Relaxed point defects in LiLuTe2 (I41/amd)

Each is one defect in a periodic cell, named by the atoms that it adds and removes. Nearby atoms may have rearranged, and its site needn't be the most stable one. Unless it was free, the lattice is the bulk crystal's, which may come from another functional.

One interstitial H atom (HLi12Lu12Te24, charge +1), loosely relaxed in r2SCAN+rVV10:
49
Lattice="2.9977 -8.993 -6.0827 2.9977 8.993 -6.0827 8.993 -2.9977 6.0827" pbc="T T T"
H 5.992 0.193 -11.65
Li 5.987 -1.796 -10.556
Lu 6.028 -4.528 -7.586
Te 6.033 -1.511 -7.568
Li 9.054 -1.497 -7.616
Te 6.038 4.44 -7.608
Lu 6.015 1.441 -7.497
Li 2.999 -4.24 -4.746
Te 5.95 -4.499 -4.592
Li 9.007 -4.491 -4.55
Te 12.045 -4.463 -4.597
Lu 5.988 -1.508 -4.554
Li 2.995 1.487 -4.576
Te 6.012 1.501 -4.565
Li 9.016 1.517 -4.558
Lu 6.035 4.508 -4.572
Te 5.938 7.505 -4.601
Lu 6.133 -7.481 -4.534
Te 9.055 -7.487 -4.516
Te 3.027 -7.406 -4.544
Te 8.979 -1.502 -4.524
Lu 11.895 -1.471 -4.545
Te 3.002 -1.436 -4.518
Te 3.035 4.409 -4.514
Te 9.014 4.508 -4.51
Te 6.014 -7.498 -1.555
Te 12.018 -7.463 -1.585
Te 6.012 -1.489 -1.558
Te 12.01 -1.489 -1.568
Te 6.017 4.509 -1.561
Te 9.067 -10.483 -1.454
Lu 9.02 -7.484 -1.507
Li 6.036 -4.487 -1.5
Te 9.027 -4.485 -1.462
Li 12.011 -4.463 -1.537
Lu 3.03 -1.53 -1.522
Lu 9.01 -1.491 -1.519
Li 6.031 1.507 -1.506
Te 9.054 1.509 -1.484
Li 12.033 1.492 -1.5
Lu 8.996 4.498 -1.514
Te 3.025 1.48 -1.445
Te 9.028 -7.469 1.497
Lu 8.996 -4.471 1.533
Li 5.977 -1.5 1.521
Te 8.979 -1.478 1.46
Lu 9.04 1.528 1.506
Li 9.047 -1.413 4.312
Te 9.007 -4.448 4.563

One interstitial H atom (HLi12Lu12Te24, charge -1), loosely relaxed in r2SCAN+rVV10:
49
Lattice="2.9977 -8.993 -6.0827 2.9977 8.993 -6.0827 8.993 -2.9977 6.0827" pbc="T T T"
Li 5.973 -1.42 -10.642
Lu 6.024 -4.426 -7.614
Lu 6.059 1.558 -7.613
Li 8.981 -1.466 -7.523
Te 6.034 -1.447 -7.531
Te 11.967 -1.443 -7.545
Lu 6.072 -7.471 -4.573
Te 5.989 -4.463 -4.617
Te 12.001 -4.53 -4.631
Li 2.997 -4.449 -4.646
Lu 12.005 -1.541 -4.566
Te 5.942 1.526 -4.634
Li 8.978 1.521 -4.637
Li 2.88 1.573 -4.621
Lu 6.061 4.508 -4.557
Te 3.04 -7.437 -4.526
Te 9.054 -7.44 -4.546
Li 9.02 -4.445 -4.545
Te 3.041 -1.456 -4.521
Lu 6.067 -1.473 -4.521
Te 3.083 4.598 -4.513
Te 9.037 -1.447 -4.39
Te 12.04 -7.49 -1.692
Te 8.75 1.664 -1.705
Te 6.038 -7.477 -1.576
Lu 9.077 -7.388 -1.551
Li 11.995 -4.548 -1.565
Te 12.082 -1.567 -1.585
Te 5.999 4.583 -1.562
Te 3.041 -4.472 -1.482
Li 6.015 -4.439 -1.509
Te 9.021 -4.407 -1.455
Lu 3.053 -1.47 -1.527
Te 6.045 -1.472 -1.532
Te 2.987 1.534 -1.492
Li 5.88 1.575 -1.524
Te 12.014 4.433 -1.546
Lu 9.038 4.576 -1.526
Li 11.782 1.416 -1.406
Lu 9.166 -1.258 -1.25
H 10.103 0.06 -0.04
Lu 9.156 1.31 1.242
Te 9.002 -7.507 1.458
Te 6.024 -4.46 1.535
Lu 9.043 -4.538 1.523
Te 2.976 -1.456 1.473
Li 5.897 -1.463 1.501
Te 8.798 -1.621 1.717
Li 8.963 -1.495 4.647

One interstitial H atom (HLi12Lu12Te24, atomic moments summing to 0.6 μB), loosely relaxed in r2SCAN+rVV10:
49
Lattice="2.9977 -8.993 -6.0827 2.9977 8.993 -6.0827 8.993 -2.9977 6.0827" pbc="T T T"
Li 5.971 -1.435 -10.642
Lu 6.021 -4.441 -7.632
Lu 6.035 1.541 -7.593
Te 6.042 -1.458 -7.548
Li 9.003 -1.483 -7.536
Li 9.005 1.508 -4.69
Lu 6.03 -7.478 -4.564
Te 5.981 -4.468 -4.625
Te 11.989 -4.495 -4.617
Li 3.003 -4.442 -4.611
Li 8.989 -4.432 -4.561
Li 2.994 1.544 -4.568
Te 6.001 1.529 -4.602
Lu 6.04 4.518 -4.567
Te 3.021 -7.44 -4.508
Te 9.021 -7.429 -4.54
Lu 6.044 -1.486 -4.547
Lu 12 -1.513 -4.549
Te 3.034 -1.436 -4.526
Te 3.04 4.545 -4.549
Te 9.019 -1.454 -4.438
Te 6.029 -7.48 -1.572
Te 12.023 -7.482 -1.636
Te 12.037 -1.503 -1.554
Te 8.92 1.618 -1.634
Te 6.02 4.513 -1.567
Te 9.01 -10.436 -1.465
Lu 9.051 -7.41 -1.55
Te 3.048 -4.473 -1.486
Li 6.025 -4.478 -1.521
Li 12.011 -4.515 -1.536
Te 9.028 -4.427 -1.472
Lu 3.032 -1.461 -1.525
Te 6.027 -1.489 -1.548
Te 3.007 1.53 -1.484
Li 5.924 1.502 -1.504
Li 12.037 1.497 -1.527
Lu 9.031 4.6 -1.516
Lu 9.061 -1.365 -1.376
H 9.877 0.004 -0.008
Lu 9.049 1.438 1.393
Te 9.001 -7.492 1.454
Lu 9.038 -4.538 1.511
Te 2.965 -1.468 1.483
Li 5.871 -1.415 1.483
Te 6.027 -4.442 1.562
Te 8.833 -1.558 1.637
Te 9.013 -4.511 4.519
Li 9.012 -1.482 4.678
